Relaxed structures: Fm-3m Cu(111) on R-3m SmSI(0001)

13 cells of Cu(111) on 4 of SmSI(0001), with [4-1-3] along [1-210]; the film is strained by +0.1% and +0.1% in the plane and +0.0% along its normal. The learned potential PET-MAD placed the film on the substrate, for up to three pairs of terminations. DFT then relaxed up to 6 Å on each side of the interface, with the rest of the substrate held and the rest of the film rigid, and the same atoms of each slab alone.

The interface (Cu78I16S16Sm16), relaxed in r2SCAN+rVV10:
126
Lattice="9.1134 0 0 -4.5567 7.8925 0 0 0 44.8" pbc="T T F"
I 0 0.001 6.822
I 4.557 0.001 6.822
I -2.279 3.947 6.822
I 2.278 3.947 6.822
Sm -0.001 2.631 8.765
Sm 4.556 2.631 8.765
Sm -2.28 6.577 8.765
Sm 2.277 6.577 8.765
S 2.279 1.316 9.483
S 6.836 1.316 9.483
S 0.001 5.262 9.483
S 4.558 5.262 9.483
S 0 2.631 11.492
S 4.557 2.631 11.492
S -2.278 6.577 11.492
S 2.278 6.577 11.492
Sm 2.278 1.315 12.254
Sm 6.835 1.315 12.254
Sm 0 5.262 12.254
Sm 4.557 5.262 12.254
I 0 0 14.256
I 4.557 0 14.256
I -2.278 3.946 14.256
I 2.278 3.946 14.256
I 0 2.631 17.572
I 4.557 2.631 17.572
I -2.278 6.577 17.572
I 2.278 6.577 17.572
Sm 2.278 1.315 19.575
Sm 6.835 1.315 19.575
Sm 0 5.262 19.575
Sm 4.557 5.262 19.575
S 0 0 20.336
S 4.557 0 20.336
S -2.278 3.946 20.336
S 2.278 3.946 20.336
S 2.277 1.317 22.392
S 6.838 1.315 22.393
S -0.003 5.262 22.393
S 4.556 5.262 22.395
Sm -0.001 0.003 23.118
Sm 4.555 0.004 23.114
Sm 6.833 3.949 23.116
Sm 2.273 3.951 23.116
I 0 2.637 25.116
I 4.558 2.625 25.101
I -2.275 6.584 25.112
I 2.267 6.576 25.113
Cu -0.066 1.138 27.941
Cu 4.845 2.357 27.903
Cu 0.643 3.576 27.923
Cu 1.334 5.998 27.922
Cu 3.8 6.605 27.943
Cu -2.866 7.219 27.911
Cu 6.6 0.542 27.958
Cu 2.39 1.747 27.968
Cu 7.294 2.967 27.958
Cu 3.091 4.181 27.963
Cu 5.543 4.786 27.962
Cu -1.109 5.389 27.951
Cu -0.41 7.823 27.964
Cu 2.74 0.31 29.965
Cu 5.198 0.932 29.962
Cu 7.658 1.53 29.966
Cu 0.989 2.144 29.968
Cu 3.454 2.742 29.968
Cu 5.893 3.349 29.962
Cu -0.759 3.956 29.966
Cu 1.689 4.566 29.954
Cu 4.146 5.177 29.969
Cu -2.509 5.785 29.967
Cu -0.054 6.388 29.963
Cu 2.392 6.991 29.969
Cu -4.261 7.6 29.952
Cu 8.027 0.114 32.002
Cu 1.364 0.723 32.002
Cu 3.817 1.328 32.004
Cu 6.274 1.937 32.003
Cu -0.389 2.545 32.007
Cu 2.068 3.153 32.001
Cu 4.521 3.76 32.007
Cu -2.142 4.364 32.001
Cu 0.314 4.973 32.004
Cu 2.765 5.577 32.004
Cu 5.221 6.189 32.003
Cu -1.436 6.793 32.006
Cu 1.014 7.404 32.002
Cu 6.645 0.533 34.056
Cu -0.015 1.14 34.056
Cu 2.439 1.747 34.056
Cu 4.893 2.355 34.056
Cu 7.346 2.962 34.056
Cu 0.686 3.569 34.056
Cu 3.14 4.176 34.056
Cu 5.594 4.783 34.056
Cu -1.066 5.39 34.056
Cu 1.387 5.997 34.056
Cu 3.841 6.604 34.056
Cu -2.819 7.211 34.056
Cu -0.365 7.819 34.056
Cu 2.794 0.324 36.087
Cu 5.248 0.931 36.087
Cu 7.701 1.538 36.087
Cu 1.041 2.145 36.087
Cu 3.495 2.752 36.087
Cu 5.949 3.359 36.087
Cu -0.711 3.966 36.087
Cu 1.742 4.574 36.087
Cu 4.196 5.181 36.087
Cu -2.464 5.788 36.087
Cu -0.01 6.395 36.087
Cu 2.443 7.002 36.087
Cu -4.216 7.609 36.087
Cu 8.052 0.122 38.112
Cu 1.392 0.729 38.112
Cu 3.846 1.336 38.112
Cu 6.299 1.943 38.112
Cu -0.361 2.551 38.112
Cu 2.093 3.158 38.112
Cu 4.547 3.765 38.112
Cu -2.113 4.372 38.112
Cu 0.341 4.979 38.112
Cu 2.794 5.586 38.112
Cu 5.248 6.193 38.112
Cu -1.412 6.8 38.112
Cu 1.042 7.407 38.112

The strained slab of Fm-3m Cu(111) alone (Cu78), relaxed in r2SCAN+rVV10:
78
Lattice="9.1134 0 0 -4.5567 7.8925 0 0 0 24" pbc="T T F"
Cu 6.588 0.525 6.896
Cu -0.072 1.132 6.896
Cu 2.382 1.739 6.896
Cu 4.835 2.346 6.896
Cu 7.289 2.953 6.896
Cu 0.629 3.56 6.896
Cu 3.083 4.167 6.896
Cu 5.536 4.774 6.896
Cu -1.124 5.381 6.896
Cu 1.33 5.989 6.896
Cu 3.784 6.596 6.896
Cu -2.876 7.203 6.896
Cu -0.423 7.81 6.896
Cu 2.731 0.314 8.926
Cu 5.185 0.921 8.926
Cu 7.638 1.528 8.926
Cu 0.978 2.135 8.926
Cu 3.432 2.742 8.926
Cu 5.886 3.35 8.926
Cu -0.774 3.957 8.926
Cu 1.679 4.564 8.926
Cu 4.133 5.171 8.926
Cu -2.527 5.778 8.926
Cu -0.073 6.385 8.926
Cu 2.38 6.992 8.926
Cu -4.279 7.599 8.926
Cu 7.997 0.11 10.967
Cu 1.338 0.717 10.967
Cu 3.791 1.324 10.967
Cu 6.245 1.931 10.967
Cu -0.415 2.538 10.967
Cu 2.039 3.146 10.967
Cu 4.492 3.753 10.967
Cu -2.168 4.36 10.967
Cu 0.286 4.967 10.967
Cu 2.74 5.574 10.967
Cu 5.193 6.181 10.967
Cu -1.467 6.788 10.967
Cu 0.987 7.395 10.967
Cu 6.606 0.526 13.014
Cu -0.054 1.133 13.014
Cu 2.4 1.74 13.014
Cu 4.854 2.347 13.014
Cu 7.307 2.955 13.014
Cu 0.647 3.562 13.014
Cu 3.101 4.169 13.014
Cu 5.555 4.776 13.014
Cu -1.105 5.383 13.014
Cu 1.348 5.99 13.014
Cu 3.802 6.597 13.014
Cu -2.858 7.204 13.014
Cu -0.404 7.811 13.014
Cu 2.755 0.317 15.044
Cu 5.209 0.924 15.044
Cu 7.662 1.531 15.044
Cu 1.002 2.138 15.044
Cu 3.456 2.745 15.044
Cu 5.91 3.352 15.044
Cu -0.75 3.959 15.044
Cu 1.704 4.566 15.044
Cu 4.157 5.173 15.044
Cu -2.503 5.781 15.044
Cu -0.049 6.388 15.044
Cu 2.405 6.995 15.044
Cu -4.255 7.602 15.044
Cu 8.013 0.115 17.07
Cu 1.353 0.722 17.07
Cu 3.807 1.329 17.07
Cu 6.26 1.936 17.07
Cu -0.399 2.543 17.07
Cu 2.054 3.151 17.07
Cu 4.508 3.758 17.07
Cu -2.152 4.365 17.07
Cu 0.302 4.972 17.07
Cu 2.755 5.579 17.07
Cu 5.209 6.186 17.07
Cu -1.451 6.793 17.07
Cu 1.003 7.4 17.07
